Relaxed crystal structures

LaBr3 (P63/m), relaxed in PBE:
{"group": "P6_3/m", "cell": {"a": 8.145, "c": 4.5}, "sites": [["La", "2c", "1/3", "2/3", 0.25], ["Br", "6h", 0.3898, 0.0881, 0.25]]}

LaSBr (P21/c), relaxed in PBE:
{"group": "P2_1/c", "cell": {"a": 7.282, "b": 7.202, "c": 7.1, "beta": 100.57}, "sites": [["La", "4e", 0.3176, 0.0322, 0.2088], ["Br", "4e", 0.0798, 0.3757, 0.2956], ["S", "4e", 0.4544, 0.7567, 0.491]]}

Pb3La2Br12 (P-3), relaxed in PBE:
{"group": "P-3", "cell": {"a": 8.162, "c": 9.382}, "sites": [["Pb", "1a", 0, 0, 0], ["Pb", "2d", "1/3", "2/3", 0.1474], ["La", "2d", "1/3", "2/3", 0.6184], ["Br", "6g", 0.3831, 0.09, 0.133], ["Br", "6g", 0.3893, 0.0814, 0.6188]]}

LaAu3Br6 (R-3), relaxed in PBE:
{"group": "R-3", "cell": {"a": 7.995, "c": 20.358}, "sites": [["La", "3a", 0, 0, 0], ["Au", "9d", "1/3", "1/6", "1/6"], ["Br", "18f", 0.3103, -0.03, 0.0725]]}

La2NBr3 (Ibam), relaxed in PBE:
{"group": "Ibam", "cell": {"a": 14.385, "b": 7.339, "c": 6.387}, "sites": [["La", "8j", 0.0892, 0.1674, 0], ["N", "4a", 0, 0, 0.25], ["Br", "4b", 0.5, 0, 0.25], ["Br", "8j", 0.8022, 0.1855, 0]]}

La3N2Br3 (Cmcm), relaxed in PBE:
{"group": "Cmcm", "cell": {"a": 18.467, "b": 7.441, "c": 6.161}, "sites": [["La", "4c", 0, 0.1535, 0.25], ["La", "8g", 0.1432, 0.8277, 0.25], ["N", "8e", 0.085, 0, 0], ["Br", "4c", 0, 0.612, 0.25], ["Br", "8g", 0.1871, 0.3617, 0.25]]}

Tl3LaBr6 (Pmc21), relaxed in PBE:
{"group": "Pmc2_1", "cell": {"a": 4.417, "b": 12.58, "c": 13.036}, "sites": [["La", "2a", 0, 0.2312, 0.309], ["Tl", "2b", 0.5, 0.2189, 0.6909], ["Tl", "2a", 0, 0.0852, 0.9782], ["Tl", "2b", 0.5, 0.4512, -0.0011], ["Br", "2a", 0, 0.3415, 0.5211], ["Br", "2b", 0.5, 0.1243, 0.4332], ["Br", "2a", 0, 0.311, 0.8662], ["Br", "2b", 0.5, 0.2013, 0.1352], ["Br", "2a", 0, 0.9928, 0.2384], ["Br", "2b", 0.5, 0.4065, 0.2955]]}

LaPtBr (P21/c), relaxed in PBE:
{"group": "P2_1/c", "cell": {"a": 8.806, "b": 6.987, "c": 5.502, "beta": 99.71}, "sites": [["La", "4e", 0.2871, 0.0155, 0.3277], ["Br", "4e", 0.1201, 0.4491, 0.2824], ["Pt", "4e", 0.4877, 0.7126, 0.4885]]}

Tl2LaBr5 (Pbam), relaxed in PBE:
{"group": "Pbam", "cell": {"a": 13.5, "b": 9.697, "c": 4.57}, "sites": [["La", "2a", 0, 0, 0], ["Tl", "4h", 0.3395, 0.0684, 0.5], ["Br", "2c", 0, 0.5, 0], ["Br", "4g", 0.3086, 0.361, 0], ["Br", "4h", 0.0721, 0.1727, 0.5]]}

La2Yb3Br12 (P-3), relaxed in PBE:
{"group": "P-3", "cell": {"a": 8.049, "c": 9.135}, "sites": [["Yb", "1a", 0, 0, 0], ["Yb", "2d", "1/3", "2/3", 0.1322], ["La", "2d", "1/3", "2/3", 0.616], ["Br", "6g", 0.3817, 0.0874, 0.122], ["Br", "6g", 0.3894, 0.0828, 0.6283]]}
